Relaxed crystal structures

Nb13In3 (Amm2), relaxed in r2SCAN:
{"group": "Amm2", "cell": {"a": 6.851, "b": 9.261, "c": 9.43}, "sites": [["Nb", "2a", 0, 0, 0], ["Nb", "2a", 0, 0, 0.4898], ["Nb", "2b", 0.5, 0, 0.0039], ["Nb", "4c", 0.2442, 0, 0.2463], ["Nb", "4d", 0, 0.2381, 0.2422], ["Nb", "4e", 0.5, 0.2381, 0.2409], ["Nb", "8f", 0.2455, 0.2439, 0.9975], ["In", "2b", 0.5, 0, 0.4905], ["In", "4c", 0.2477, 0, 0.7493]]}

Nb13In3 (Fm-3), relaxed in r2SCAN:
{"group": "Fm-3", "cell": {"a": 10.596}, "sites": [["Nb", "48h", 0, 0.2483, 0.1224], ["Nb", "4a", 0, 0, 0], ["In", "4b", 0.5, 0.5, 0.5], ["In", "8c", 0.25, 0.25, 0.25]]}

TaNb4Ge3 (I4/mcm), relaxed in r2SCAN:
{"group": "I4/mcm", "cell": {"a": 10.164, "c": 5.159}, "sites": [["Ta", "4b", 0, 0.5, 0.25], ["Nb", "16k", 0.0757, 0.2229, 0], ["Ge", "4a", 0, 0, 0.25], ["Ge", "8h", 0.1651, 0.6651, 0]]}

TaNb12Al3 (Pmmm), relaxed in r2SCAN:
{"group": "Pmmm", "cell": {"a": 5.185, "b": 5.245, "c": 10.383}, "sites": [["Ta", "1a", 0, 0, 0], ["Nb", "2k", 0.2485, 0.5, 0], ["Nb", "2l", 0.2408, 0.5, 0.5], ["Nb", "2s", 0.5, 0, 0.1268], ["Nb", "2s", 0.5, 0, 0.3766], ["Nb", "4u", 0, 0.2465, 0.2524], ["Al", "1c", 0, 0, 0.5], ["Al", "2t", 0.5, 0.5, 0.2513]]}

TaNb12In3 (Pmmm), relaxed in r2SCAN:
{"group": "Pmmm", "cell": {"a": 5.279, "b": 5.327, "c": 10.583}, "sites": [["Ta", "1a", 0, 0, 0], ["Nb", "2k", 0.2417, 0.5, 0], ["Nb", "2l", 0.2473, 0.5, 0.5], ["Nb", "2s", 0.5, 0, 0.1215], ["Nb", "2s", 0.5, 0, 0.3742], ["Nb", "4u", 0, 0.2428, 0.2461], ["In", "1c", 0, 0, 0.5], ["In", "2t", 0.5, 0.5, 0.2497]]}

TaNb12In3 (Fm-3), relaxed in r2SCAN:
{"group": "Fm-3", "cell": {"a": 10.597}, "sites": [["Nb", "48h", 0, 0.2475, 0.1221], ["Ta", "4a", 0, 0, 0], ["In", "4b", 0.5, 0.5, 0.5], ["In", "8c", 0.25, 0.25, 0.25]]}
